Relaxed structures from a DFT study of the Ge vacancy at the Lomer edge dislocation in Ge (Fd-3m)

They can include metastable forms and reference structures, such as a clean host or a free molecule. Learned potentials proposed many of the starting structures, and made any amorphous part.

The defect in the dipole's cell (Ge559), relaxed in r2SCAN:
559
Lattice="19.962 -20.1924 -2.0262 19.9653 20.1924 1.9898 0 0 16.0607" pbc="T T T"
Ge 19.968 -18.031 -0.019
Ge 18.057 -16.556 -0.019
Ge 22.102 -16.596 -0.022
Ge 20.479 -12.275 -0.021
Ge 24.494 -12.271 -0.025
Ge 12.621 -12.153 -0.012
Ge 16.576 -12.216 -0.015
Ge 14.624 -10.809 -0.016
Ge 18.55 -10.797 -0.018
Ge 22.491 -10.822 -0.024
Ge 26.565 -10.846 -0.026
Ge 8.647 -6.777 -0.009
Ge 12.642 -6.776 -0.013
Ge 16.511 -6.623 -0.016
Ge 20.396 -6.489 -0.021
Ge 24.433 -6.441 -0.024
Ge 28.56 -6.296 -0.027
Ge 32.658 -6.299 -0.029
Ge 10.644 -5.479 -0.011
Ge 6.784 -5.268 -0.009
Ge 14.507 -5.27 -0.013
Ge 18.35 -5.067 -0.018
Ge 22.338 -5.028 -0.021
Ge 26.405 -4.938 -0.024
Ge 34.815 -4.948 -0.03
Ge 30.61 -4.759 -0.027
Ge 9.4 -1.311 -0.011
Ge 11.895 -1.312 -0.01
Ge 5.634 -0.821 -0.003
Ge 15.662 -0.821 -0.014
Ge 1.599 -0.742 0.001
Ge 19.702 -0.742 -0.014
Ge 23.755 -0.67 -0.013
Ge 37.483 -0.681 -0.029
Ge 27.88 -0.459 0.003
Ge 33.385 -0.526 -0.03
Ge 29.527 3.218 1.937
Ge 19.667 -19.446 1.99
Ge 22.317 -15.16 1.983
Ge 18.326 -15.14 1.984
Ge 20.373 -13.706 1.983
Ge 24.413 -13.741 1.981
Ge 16.492 -13.586 1.99
Ge 14.643 -9.453 1.984
Ge 10.644 -9.437 1.988
Ge 18.557 -9.402 1.989
Ge 22.498 -9.366 1.983
Ge 26.57 -9.338 1.981
Ge 30.608 -9.33 1.979
Ge 8.632 -8.111 1.996
Ge 12.653 -8.111 1.991
Ge 16.573 -8.001 1.989
Ge 20.486 -7.919 1.986
Ge 24.501 -7.912 1.982
Ge 28.583 -7.818 1.98
Ge 10.646 -4.177 1.996
Ge 6.872 -3.905 1.999
Ge 14.422 -3.907 1.994
Ge 18.173 -3.646 1.988
Ge 22.165 -3.591 1.985
Ge 26.285 -3.469 1.981
Ge 34.941 -3.481 1.978
Ge 30.606 -3.217 1.979
Ge 8.874 -2.6 1.996
Ge 12.419 -2.603 1.997
Ge 5.192 -2.222 2.003
Ge 16.102 -2.222 1.992
Ge 20.053 -2.158 1.989
Ge 24.082 -2.1 1.986
Ge 37.141 -2.106 1.973
Ge 28.247 -1.925 1.984
Ge 32.972 -1.948 1.976
Ge 8.265 1.971 2.001
Ge 13.033 1.97 1.994
Ge 4.072 2.114 2.004
Ge 17.235 2.114 1.991
Ge 21.323 2.167 1.989
Ge 35.891 2.232 1.977
Ge 25.418 2.265 1.985
Ge 32.108 2.653 2.005
Ge 10.646 3.241 1.997
Ge 6.284 3.494 2
Ge 15.013 3.493 1.994
Ge 19.17 3.596 1.991
Ge 23.243 3.645 1.989
Ge 34.176 3.937 1.979
Ge 27.126 3.994 1.98
Ge 8.618 7.829 1.999
Ge 12.672 7.828 1.997
Ge 16.756 7.919 1.994
Ge 20.77 7.918 1.99
Ge 24.666 7.986 1.984
Ge 28.608 8.061 1.98
Ge 10.644 9.338 1.998
Ge 14.685 9.345 1.996
Ge 18.757 9.369 1.993
Ge 22.693 9.404 1.986
Ge 26.608 9.403 1.984
Ge 30.602 9.408 1.977
Ge 24.74 13.578 1.984
Ge 16.827 13.745 1.996
Ge 20.859 13.704 1.991
Ge 22.901 15.131 1.988
Ge 18.917 15.163 1.992
Ge 30.538 5.163 3.742
Ge 29.366 1.477 3.887
Ge 32.463 6.646 3.939
Ge 20.036 -18.035 3.997
Ge 18.154 -16.553 3.995
Ge 22.143 -16.593 3.992
Ge 20.479 -12.276 3.992
Ge 24.495 -12.272 3.989
Ge 12.604 -12.16 3.955
Ge 16.576 -12.216 3.996
Ge 10.646 -10.765 4
Ge 14.617 -10.819 3.973
Ge 18.55 -10.797 3.995
Ge 22.491 -10.822 3.989
Ge 26.565 -10.846 3.988
Ge 8.648 -6.778 4.003
Ge 12.642 -6.778 3.998
Ge 16.512 -6.623 3.995
Ge 20.397 -6.49 3.993
Ge 24.433 -6.441 3.988
Ge 28.56 -6.296 3.987
Ge 32.658 -6.3 3.985
Ge 10.644 -5.48 4.003
Ge 6.784 -5.269 4.005
Ge 14.507 -5.271 4.001
Ge 18.351 -5.067 3.995
Ge 22.338 -5.028 3.992
Ge 26.405 -4.938 3.987
Ge 34.815 -4.949 3.984
Ge 30.61 -4.759 3.985
Ge 9.4 -1.312 4.004
Ge 11.894 -1.313 4.004
Ge 5.633 -0.822 4.009
Ge 15.662 -0.822 3.997
Ge 1.597 -0.744 4.011
Ge 19.7 -0.745 3.994
Ge 23.754 -0.669 3.985
Ge 37.48 -0.683 3.977
Ge 27.883 -0.453 3.961
Ge 33.385 -0.534 3.988
Ge 7.862 0.553 4.009
Ge 13.431 0.552 4.002
Ge 3.752 0.692 4.012
Ge 17.542 0.692 3.999
Ge 21.594 0.747 3.997
Ge 25.647 0.837 3.993
Ge 35.591 0.822 3.99
Ge 31.825 1.309 4.041
Ge 10.645 4.777 4.005
Ge 6.428 4.958 4.007
Ge 14.863 4.955 4.001
Ge 18.935 5.03 3.995
Ge 22.924 5.053 3.991
Ge 26.767 5.306 3.993
Ge 34.434 5.278 3.985
Ge 8.589 6.308 4.005
Ge 12.7 6.306 4.003
Ge 16.837 6.449 3.999
Ge 20.876 6.486 3.993
Ge 24.738 6.619 3.992
Ge 28.695 6.718 3.984
Ge 18.756 10.823 4.001
Ge 22.693 10.796 3.994
Ge 26.6 10.752 3.986
Ge 14.684 10.851 4.003
Ge 24.672 12.203 3.99
Ge 16.753 12.275 4.002
Ge 20.763 12.276 3.997
Ge 12.671 12.372 4.004
Ge 19.097 16.598 4
Ge 23.084 16.551 3.996
Ge 21.204 18.036 3.995
Ge 19.679 -19.444 6.004
Ge 22.33 -15.158 6
Ge 18.349 -15.134 6.003
Ge 20.388 -13.7 6.001
Ge 24.421 -13.738 5.998
Ge 16.513 -13.581 6.008
Ge 14.64 -9.46 5.986
Ge 10.648 -9.431 6.01
Ge 18.558 -9.403 6.003
Ge 22.498 -9.367 5.997
Ge 26.569 -9.339 5.995
Ge 30.608 -9.332 5.993
Ge 8.632 -8.11 6.01
Ge 12.658 -8.108 6.007
Ge 16.571 -8.006 5.996
Ge 20.486 -7.919 6
Ge 24.5 -7.913 5.995
Ge 28.582 -7.82 5.993
Ge 10.646 -4.179 6.012
Ge 6.872 -3.907 6.013
Ge 14.423 -3.908 6.008
Ge 18.17 -3.65 6.004
Ge 22.166 -3.588 5.995
Ge 26.291 -3.458 5.982
Ge 34.948 -3.486 5.993
Ge 30.613 -3.221 5.993
Ge 8.875 -2.602 6.011
Ge 12.419 -2.605 6.012
Ge 5.193 -2.221 6.017
Ge 16.101 -2.221 6.006
Ge 20.051 -2.158 6.003
Ge 24.084 -2.093 5.993
Ge 37.142 -2.102 5.986
Ge 32.975 -1.961 5.993
Ge 28.266 -1.915 5.971
Ge 8.272 1.971 6.015
Ge 13.02 1.969 6.009
Ge 4.099 2.112 6.019
Ge 17.193 2.111 6.005
Ge 21.219 2.155 6.002
Ge 25.182 2.234 5.999
Ge 36.042 2.225 5.993
Ge 28.856 2.609 5.992
Ge 32.35 2.631 6.019
Ge 10.645 3.239 6.012
Ge 6.299 3.495 6.015
Ge 14.992 3.493 6.009
Ge 19.11 3.598 6.005
Ge 23.099 3.639 6.003
Ge 26.858 3.922 5.991
Ge 34.364 3.911 5.991
Ge 30.591 4.235 5.962
Ge 8.618 7.829 6.013
Ge 12.672 7.827 6.011
Ge 16.758 7.918 6.007
Ge 20.773 7.915 6.002
Ge 24.669 7.984 6.001
Ge 28.626 8.08 5.98
Ge 10.645 9.337 6.012
Ge 14.686 9.344 6.009
Ge 18.759 9.367 6.006
Ge 22.694 9.402 6.001
Ge 26.609 9.402 5.984
Ge 24.74 13.578 5.996
Ge 16.826 13.745 6.01
Ge 20.858 13.704 6.006
Ge 22.9 15.131 6.001
Ge 18.917 15.163 6.006
Ge 20.043 -18.035 8.011
Ge 18.162 -16.551 8.011
Ge 22.148 -16.592 8.007
Ge 20.488 -12.272 8.011
Ge 24.499 -12.27 8.006
Ge 16.588 -12.211 8.017
Ge 12.655 -12.09 8.021
Ge 10.643 -10.764 8.019
Ge 14.658 -10.771 8.016
Ge 18.56 -10.792 8.014
Ge 22.498 -10.818 8.007
Ge 26.568 -10.844 8.004
Ge 8.649 -6.781 8.021
Ge 12.646 -6.779 8.017
Ge 16.503 -6.64 8.016
Ge 20.396 -6.491 8.007
Ge 24.433 -6.44 7.998
Ge 28.559 -6.299 8.001
Ge 32.658 -6.303 8
Ge 10.646 -5.484 8.019
Ge 6.784 -5.271 8.02
Ge 14.509 -5.271 8.017
Ge 18.344 -5.077 8.012
Ge 22.338 -5.026 8.005
Ge 34.816 -4.953 8
Ge 26.407 -4.936 7.993
Ge 30.609 -4.766 7.998
Ge 9.4 -1.314 8.019
Ge 11.893 -1.315 8.019
Ge 5.637 -0.823 8.025
Ge 15.655 -0.825 8.014
Ge 1.604 -0.746 8.028
Ge 19.687 -0.75 8.011
Ge 23.734 -0.684 8.007
Ge 37.488 -0.686 7.996
Ge 27.837 -0.545 8.004
Ge 33.382 -0.544 8.001
Ge 7.865 0.553 8.023
Ge 13.426 0.553 8.016
Ge 3.76 0.693 8.027
Ge 17.531 0.692 8.013
Ge 21.573 0.747 8.011
Ge 25.611 0.833 8.006
Ge 35.608 0.827 7.999
Ge 29.36 1.322 8.002
Ge 31.851 1.323 8.012
Ge 10.645 4.776 8.02
Ge 6.433 4.958 8.023
Ge 14.857 4.956 8.017
Ge 18.923 5.033 8.012
Ge 22.902 5.058 8.01
Ge 26.745 5.276 8.001
Ge 34.468 5.272 7.998
Ge 30.606 5.476 8.006
Ge 8.592 6.309 8.021
Ge 12.697 6.308 8.019
Ge 16.83 6.452 8.016
Ge 20.863 6.492 8.013
Ge 24.734 6.615 8.008
Ge 28.615 6.779 8.003
Ge 32.595 6.774 7.997
Ge 14.684 10.85 8.017
Ge 18.755 10.822 8.014
Ge 22.692 10.795 8.009
Ge 26.602 10.751 7.995
Ge 24.672 12.202 8
Ge 16.753 12.274 8.016
Ge 20.763 12.275 8.011
Ge 12.671 12.37 8.017
Ge 19.097 16.6 8.013
Ge 23.086 16.55 8.01
Ge 21.205 18.038 8.009
Ge 19.679 -19.445 10.017
Ge 22.33 -15.158 10.017
Ge 18.349 -15.134 10.02
Ge 20.388 -13.7 10.017
Ge 24.421 -13.738 10.013
Ge 16.512 -13.582 10.024
Ge 14.637 -9.463 10.049
Ge 10.648 -9.43 10.029
Ge 18.558 -9.4 10.024
Ge 22.5 -9.363 10.016
Ge 26.569 -9.338 10.013
Ge 30.607 -9.331 10.01
Ge 8.631 -8.11 10.032
Ge 12.658 -8.107 10.027
Ge 16.569 -8.007 10.036
Ge 20.488 -7.915 10.02
Ge 24.504 -7.906 10.014
Ge 28.581 -7.819 10.012
Ge 10.645 -4.18 10.027
Ge 6.872 -3.908 10.029
Ge 14.421 -3.91 10.026
Ge 18.167 -3.652 10.018
Ge 22.158 -3.595 10.015
Ge 26.271 -3.488 10.011
Ge 34.947 -3.489 10.009
Ge 30.609 -3.235 10.009
Ge 8.874 -2.603 10.026
Ge 12.418 -2.606 10.027
Ge 5.193 -2.222 10.032
Ge 16.098 -2.223 10.022
Ge 20.046 -2.162 10.018
Ge 24.074 -2.103 10.015
Ge 37.144 -2.106 10.003
Ge 28.24 -1.967 10.01
Ge 32.974 -1.963 10.008
Ge 8.274 1.97 10.031
Ge 13.017 1.969 10.024
Ge 4.103 2.112 10.034
Ge 17.188 2.111 10.021
Ge 21.209 2.155 10.018
Ge 25.165 2.227 10.015
Ge 36.051 2.227 10.005
Ge 28.83 2.608 10.003
Ge 32.376 2.606 10.016
Ge 10.644 3.24 10.028
Ge 6.301 3.496 10.03
Ge 14.987 3.494 10.025
Ge 19.103 3.6 10.021
Ge 23.087 3.641 10.019
Ge 26.835 3.921 10.011
Ge 34.374 3.915 10.008
Ge 30.602 4.18 10.007
Ge 8.619 7.83 10.029
Ge 12.671 7.828 10.027
Ge 16.754 7.92 10.024
Ge 20.764 7.92 10.02
Ge 24.66 7.984 10.015
Ge 28.594 8.108 10.011
Ge 10.645 9.338 10.028
Ge 14.684 9.345 10.026
Ge 18.754 9.371 10.024
Ge 22.689 9.403 10.017
Ge 26.587 9.427 10.013
Ge 24.744 13.572 10.012
Ge 16.828 13.742 10.025
Ge 20.858 13.703 10.02
Ge 22.902 15.127 10.015
Ge 18.917 15.164 10.02
Ge 20.037 -18.036 12.026
Ge 18.154 -16.554 12.025
Ge 22.144 -16.593 12.023
Ge 20.477 -12.276 12.028
Ge 24.493 -12.271 12.022
Ge 16.572 -12.217 12.036
Ge 10.643 -10.765 12.037
Ge 18.548 -10.797 12.031
Ge 22.491 -10.821 12.024
Ge 26.564 -10.845 12.021
Ge 8.647 -6.778 12.04
Ge 12.641 -6.777 12.037
Ge 16.513 -6.621 12.036
Ge 20.398 -6.487 12.027
Ge 24.434 -6.439 12.026
Ge 28.56 -6.298 12.02
Ge 32.658 -6.302 12.017
Ge 10.643 -5.48 12.035
Ge 6.782 -5.268 12.037
Ge 14.507 -5.27 12.035
Ge 18.352 -5.065 12.031
Ge 22.34 -5.024 12.028
Ge 26.408 -4.936 12.03
Ge 34.815 -4.949 12.017
Ge 30.609 -4.765 12.021
Ge 9.399 -1.314 12.033
Ge 11.893 -1.315 12.034
Ge 5.636 -0.824 12.04
Ge 15.655 -0.824 12.029
Ge 19.687 -0.75 12.026
Ge 1.604 -0.747 12.043
Ge 23.734 -0.685 12.024
Ge 37.488 -0.686 12.011
Ge 27.836 -0.547 12.017
Ge 33.382 -0.543 12.016
Ge 7.865 0.553 12.038
Ge 13.426 0.553 12.031
Ge 3.759 0.693 12.041
Ge 17.531 0.693 12.028
Ge 21.572 0.746 12.025
Ge 25.61 0.832 12.024
Ge 35.608 0.828 12.01
Ge 29.358 1.319 12.003
Ge 31.851 1.324 12.02
Ge 10.645 4.776 12.036
Ge 6.433 4.958 12.039
Ge 14.857 4.957 12.033
Ge 18.922 5.033 12.03
Ge 22.901 5.058 12.027
Ge 26.744 5.275 12.022
Ge 34.466 5.271 12.018
Ge 30.603 5.476 12.009
Ge 8.592 6.309 12.037
Ge 12.697 6.308 12.035
Ge 16.829 6.452 12.032
Ge 20.862 6.492 12.028
Ge 24.733 6.615 12.021
Ge 28.613 6.78 12.017
Ge 32.593 6.773 12.021
Ge 18.755 10.823 12.033
Ge 22.69 10.798 12.025
Ge 26.598 10.754 12.031
Ge 14.684 10.85 12.034
Ge 24.669 12.205 12.025
Ge 16.753 12.275 12.034
Ge 20.761 12.278 12.028
Ge 12.67 12.37 12.035
Ge 23.087 16.548 12.025
Ge 19.099 16.597 12.03
Ge 21.207 18.035 12.024
Ge 12.594 -12.171 12.092
Ge 14.608 -10.826 12.061
Ge 19.669 -19.445 14.032
Ge 22.314 -15.161 14.033
Ge 18.32 -15.141 14.038
Ge 20.369 -13.707 14.035
Ge 24.411 -13.741 14.03
Ge 16.484 -13.588 14.041
Ge 14.643 -9.453 14.046
Ge 10.643 -9.437 14.049
Ge 18.556 -9.401 14.037
Ge 22.497 -9.366 14.031
Ge 26.569 -9.339 14.028
Ge 30.607 -9.331 14.025
Ge 8.631 -8.111 14.046
Ge 12.652 -8.111 14.043
Ge 16.572 -8.001 14.041
Ge 20.485 -7.918 14.034
Ge 24.5 -7.913 14.03
Ge 28.582 -7.819 14.028
Ge 10.646 -4.176 14.043
Ge 6.872 -3.905 14.046
Ge 14.423 -3.906 14.042
Ge 18.174 -3.643 14.037
Ge 22.167 -3.586 14.036
Ge 26.292 -3.458 14.04
Ge 34.947 -3.482 14.026
Ge 30.613 -3.22 14.026
Ge 8.874 -2.6 14.042
Ge 12.419 -2.603 14.043
Ge 5.192 -2.219 14.048
Ge 16.101 -2.22 14.038
Ge 20.054 -2.154 14.038
Ge 24.085 -2.092 14.039
Ge 37.141 -2.101 14.021
Ge 32.972 -1.956 14.025
Ge 8.273 1.971 14.046
Ge 13.02 1.969 14.04
Ge 4.1 2.112 14.05
Ge 17.193 2.111 14.037
Ge 21.218 2.155 14.033
Ge 25.18 2.233 14.031
Ge 36.042 2.226 14.017
Ge 28.851 2.607 14.006
Ge 32.347 2.633 14.018
Ge 10.645 3.238 14.043
Ge 6.299 3.495 14.046
Ge 14.991 3.493 14.04
Ge 19.11 3.598 14.038
Ge 23.097 3.64 14.035
Ge 26.853 3.923 14.032
Ge 34.362 3.91 14.025
Ge 30.584 4.234 14.048
Ge 8.617 7.829 14.045
Ge 12.672 7.827 14.043
Ge 16.757 7.918 14.041
Ge 20.771 7.916 14.038
Ge 24.664 7.985 14.027
Ge 28.618 8.087 14.037
Ge 10.644 9.337 14.044
Ge 14.685 9.344 14.042
Ge 18.758 9.368 14.041
Ge 22.692 9.404 14.031
Ge 26.603 9.406 14.039
Ge 24.739 13.579 14.033
Ge 16.827 13.745 14.043
Ge 20.858 13.705 14.038
Ge 22.899 15.133 14.034
Ge 18.916 15.166 14.039
Ge 28.266 -1.916 14.052
Ge 13.431 0.553 16.047
Ge 17.543 0.692 16.044
Ge 21.596 0.748 16.041
Ge 25.647 0.838 16.037
Ge 35.595 0.825 16.02
Ge 31.829 1.323 16.005
Ge 14.862 4.955 16.049
Ge 18.933 5.03 16.047
Ge 22.917 5.052 16.047
Ge 26.755 5.307 16.03
Ge 34.425 5.274 16.033
Ge 16.836 6.449 16.049
Ge 20.872 6.487 16.047
Ge 24.73 6.621 16.036
Ge 28.676 6.729 16.029
Ge 18.755 10.823 16.047
Ge 22.693 10.796 16.04
Ge 26.599 10.752 16.042
Ge 14.684 10.851 16.049
Ge 24.671 12.203 16.039
Ge 16.753 12.276 16.049
Ge 20.763 12.276 16.043
Ge 19.097 16.601 16.048
Ge 23.085 16.552 16.044
Ge 21.204 18.04 16.042
Ge 7.863 0.554 16.053
Ge 3.754 0.693 16.056
Ge 29.367 1.466 16.102
Ge 10.644 4.776 16.05
Ge 6.426 4.957 16.054
Ge 8.588 6.308 16.053
Ge 12.699 6.307 16.051
Ge 32.444 6.629 16.088
Ge 12.67 12.371 16.051
Ge 30.496 5.158 16.27
